Relaxed structures from a DFT study of gaseous Ru(PhEt); name: (ethylbenzene)ruthenium

They can include metastable forms and fragments. An ion may have rearranged or come apart. Learned potentials proposed many of the starting structures.

The cation of Ru(PhEt) (8 C, 10 H and 1 Ru atoms, charge +1, doublet), relaxed in ωB97X-D3(BJ):
19
pbc="F F F"
Ru -0.821 -0.334 1.973
C 0.248 1.701 -2.021
C -0.402 1.639 -0.633
C -0.145 0.305 0.026
C -1.034 -0.798 -0.222
C -0.845 -2.012 0.46
C 0.238 -2.114 1.391
C 1.249 -1.103 1.483
C 1.054 0.107 0.797
H 0.053 2.677 -2.488
H -0.152 0.92 -2.685
H 1.339 1.568 -1.957
H -0.005 2.442 0.009
H -1.489 1.798 -0.716
H -1.905 -0.651 -0.865
H -1.563 -2.829 0.361
H 0.327 -3.013 2.007
H 2.099 -1.237 2.155
H 1.754 0.937 0.924

The anion of Ru(PhEt) (8 C, 10 H and 1 Ru atoms, charge -1, quartet), relaxed in ωB97X-D3(BJ):
19
pbc="F F F"
Ru -0.837 -0.363 2.031
C 0.278 1.692 -2.058
C -0.382 1.653 -0.674
C -0.166 0.34 0.041
C -1.079 -0.746 -0.142
C -0.857 -1.999 0.505
C 0.29 -2.184 1.329
C 1.209 -1.109 1.514
C 0.985 0.142 0.866
H 0.108 2.659 -2.563
H -0.121 0.894 -2.705
H 1.367 1.536 -1.977
H 0.011 2.47 -0.047
H -1.466 1.833 -0.77
H -1.968 -0.604 -0.765
H -1.579 -2.811 0.382
H 0.448 -3.134 1.844
H 2.076 -1.238 2.167
H 1.685 0.969 1.02
